Relaxed structures: I41/amd Mo2N(001) on Fd-3m Si(100)

4 cells of Mo2N(001) on 5 of Si(100), with [010] along [01-3]; the film is strained by +0.9% and +0.9% in the plane and −0.8% along its normal. The learned potential PET-MAD placed the film on the substrate, for up to three pairs of terminations. DFT then relaxed up to 6 Å on each side of the interface, with the rest of the substrate held and the rest of the film rigid, and the same atoms of each slab alone.

The interface (10 H, 48 Mo, 24 N and 85 Si atoms), relaxed in r2SCAN+rVV10:
167
Lattice="3.8403 7.6806 0 -7.6806 3.8403 0 0 0 48" pbc="T T F"
H -1.918 1.659 6.691
H -5.758 5.5 6.691
H -1.918 5.5 6.691
H 1.923 5.5 6.691
H -1.918 9.34 6.691
H -5.766 3.691 7.841
H -1.926 3.691 7.841
H -5.766 7.531 7.841
H -1.926 7.531 7.841
H 1.915 7.531 7.841
Si -1.92 2.223 8.064
Si -5.761 6.063 8.064
Si -1.92 6.063 8.064
Si 1.92 6.063 8.064
Si -1.92 9.904 8.064
Si -0.001 1.895 9.356
Si -3.842 5.736 9.356
Si -0.001 5.736 9.356
Si -3.842 9.576 9.356
Si -0.001 9.576 9.356
Si -3.84 3.818 10.712
Si 0 3.818 10.712
Si -3.84 7.658 10.712
Si 0 7.658 10.712
Si -3.84 11.498 10.712
Si -5.761 3.842 12.068
Si -1.921 3.842 12.068
Si 1.92 3.842 12.068
Si -1.921 7.683 12.068
Si 1.92 7.683 12.068
Si -1.92 1.92 13.423
Si -5.76 5.76 13.423
Si -1.92 5.76 13.423
Si 1.92 5.76 13.423
Si -1.92 9.601 13.423
Si -3.84 1.92 14.78
Si 0 1.92 14.78
Si -3.84 5.76 14.78
Si 0 5.76 14.78
Si -3.84 9.601 14.78
Si 0 0 16.138
Si -3.84 3.84 16.138
Si 0 3.84 16.138
Si -3.84 7.681 16.138
Si 0 7.681 16.138
Si -5.76 3.84 17.496
Si -1.92 3.84 17.496
Si 1.92 3.84 17.496
Si -1.92 7.681 17.496
Si 1.92 7.681 17.496
Si -1.92 1.92 18.854
Si -5.76 5.76 18.854
Si -1.92 5.76 18.854
Si 1.92 5.76 18.854
Si -1.92 9.601 18.854
Si -3.84 1.92 20.211
Si 0 1.92 20.211
Si -3.84 5.76 20.211
Si 0 5.76 20.211
Si -3.84 9.601 20.211
Si 0 0 21.569
Si -3.84 3.84 21.569
Si 0 3.84 21.569
Si -3.84 7.681 21.569
Si 0 7.681 21.569
Si -5.76 3.84 22.927
Si -1.92 3.84 22.927
Si 1.92 3.84 22.927
Si -1.92 7.681 22.927
Si 1.92 7.681 22.927
Si -1.92 1.92 24.285
Si -5.76 5.76 24.285
Si -1.92 5.76 24.285
Si 1.92 5.76 24.285
Si -1.92 9.601 24.285
Si 0.007 1.99 25.648
Si 0.002 5.747 25.593
Si -3.836 5.854 25.648
Si -0.008 9.51 25.648
Si -3.849 9.548 25.685
Si -3.834 3.853 26.828
Si -0.049 0.027 26.914
Si 0.139 3.931 27.034
Si -0.091 7.544 27.045
Si -3.825 7.68 27.206
Si -5.753 3.874 28.126
Si -1.886 3.853 28.169
Si 1.866 7.65 28.329
Si 1.92 4.006 28.614
Si -1.879 7.469 28.605
Si -2.528 1.994 29.37
Si -1.573 9.632 29.376
Si -6.071 5.73 29.495
Si -2.889 4.825 30.017
Si 3.123 6.575 30.005
N -1.645 1.888 30.957
N 0.111 5.742 31.079
Mo -3.895 2.869 31.25
Mo -0.82 3.827 31.289
Mo 2.05 4.761 31.277
Mo -1.854 6.655 31.279
Mo 1.131 7.578 31.271
Mo 0.127 0.908 31.379
N -3.74 7.624 31.375
N -5.658 3.785 31.601
Mo -4.66 5.676 31.559
Mo -2.809 9.567 31.554
Mo -1.762 1.851 33.113
Mo 0.975 2.884 33.173
Mo -2.637 4.695 33.154
Mo 0.112 5.708 33.161
Mo 2.919 6.663 33.168
Mo -0.763 8.542 33.169
N -3.696 2.823 33.319
N 0.098 0.897 33.435
N 2.024 4.741 33.388
N -1.789 6.652 33.386
Mo -3.714 7.635 33.413
Mo -5.664 3.771 33.574
Mo -0.841 3.771 35.163
Mo -4.688 5.69 35.173
Mo 1.083 7.629 35.167
Mo -2.753 9.547 35.173
N 1.07 2.82 35.274
N -2.743 4.735 35.258
N 2.982 6.659 35.267
N -0.832 8.574 35.276
Mo -3.727 2.824 35.406
Mo 2.03 4.74 35.447
Mo -1.8 6.657 35.436
Mo 0.119 0.895 35.479
Mo -1.796 1.856 37.063
Mo -5.636 3.776 37.063
Mo 0.124 5.696 37.063
Mo -3.716 7.616 37.063
N -0.837 3.774 37.246
N -4.677 5.695 37.246
N 1.084 7.615 37.246
N -2.757 9.535 37.246
Mo 1.08 2.813 37.351
Mo -2.76 4.733 37.351
Mo 3 6.654 37.351
Mo -0.84 8.574 37.351
N -1.791 1.845 39.125
N -5.631 3.765 39.125
N 0.129 5.685 39.125
N -3.711 7.605 39.125
Mo 0.105 0.898 39.235
Mo -3.735 2.818 39.235
Mo 2.025 4.738 39.235
Mo -1.815 6.658 39.235
Mo -0.863 3.784 39.359
Mo -4.703 5.704 39.359
Mo 1.058 7.624 39.359
Mo -2.783 9.544 39.359
Mo -1.868 1.892 41.105
Mo 1.15 2.778 41.056
Mo -5.709 3.812 41.105
Mo -2.691 4.699 41.056
Mo 0.052 5.732 41.105
Mo 3.07 6.619 41.056
Mo -3.789 7.653 41.105
Mo -0.77 8.539 41.056
N 0.043 0.924 41.386
N -3.797 2.844 41.386
N 1.963 4.764 41.386
N -1.877 6.685 41.386

The strained slab of I41/amd Mo2N(001) alone (48 Mo and 24 N atoms), relaxed in r2SCAN+rVV10:
72
Lattice="3.8403 7.6806 0 -7.6806 3.8403 0 0 0 24" pbc="T T F"
N -1.696 1.829 6.878
N -5.536 3.748 6.878
N 0.224 5.668 6.878
N -3.616 7.589 6.878
Mo 0.223 0.869 7.143
Mo -3.617 2.789 7.143
Mo 2.143 4.709 7.143
Mo -1.697 6.629 7.143
Mo -0.725 3.744 7.25
Mo -4.565 5.663 7.248
Mo 1.195 7.584 7.248
Mo -2.645 9.504 7.25
Mo 1.202 2.78 8.884
Mo -2.642 4.702 8.884
Mo 3.118 6.622 8.884
Mo -0.719 8.54 8.884
Mo -1.682 1.819 9.02
Mo -5.521 3.742 9.02
Mo 0.24 5.663 9.02
Mo -3.602 7.58 9.02
N 0.242 0.859 9.134
N -3.598 2.779 9.134
N 2.163 4.699 9.134
N -1.678 6.619 9.134
Mo -0.722 3.742 10.912
Mo -4.562 5.662 10.911
Mo 1.198 7.582 10.911
Mo -2.642 9.502 10.912
N 1.197 2.782 11.011
N -2.644 4.703 11.011
N 3.117 6.623 11.011
N -0.723 8.543 11.011
Mo 0.235 0.863 11.207
Mo -3.606 2.783 11.207
Mo 2.155 4.704 11.207
Mo -1.685 6.624 11.207
Mo -1.673 1.819 12.8
Mo -5.514 3.74 12.8
Mo 0.247 5.66 12.8
Mo -3.594 7.58 12.8
N -0.714 3.738 12.983
N -4.554 5.658 12.983
N 1.206 7.578 12.983
N -2.634 9.498 12.983
Mo 1.203 2.777 13.087
Mo -2.638 4.697 13.087
Mo 3.123 6.617 13.087
Mo -0.718 8.537 13.087
N -1.668 1.808 14.861
N -5.509 3.728 14.861
N 0.252 5.648 14.861
N -3.589 7.569 14.861
Mo 0.228 0.861 14.971
Mo -3.613 2.781 14.971
Mo 2.148 4.702 14.971
Mo -1.693 6.622 14.971
Mo -0.74 3.747 15.096
Mo -4.58 5.667 15.096
Mo 1.18 7.587 15.096
Mo -2.66 9.508 15.096
Mo -1.746 1.856 16.842
Mo 1.272 2.742 16.792
Mo -5.586 3.776 16.842
Mo -2.568 4.662 16.792
Mo 0.174 5.696 16.842
Mo 3.193 6.582 16.792
Mo -3.666 7.616 16.842
Mo -0.648 8.502 16.792
N 0.166 0.888 17.122
N -3.674 2.808 17.122
N 2.086 4.728 17.122
N -1.754 6.648 17.122
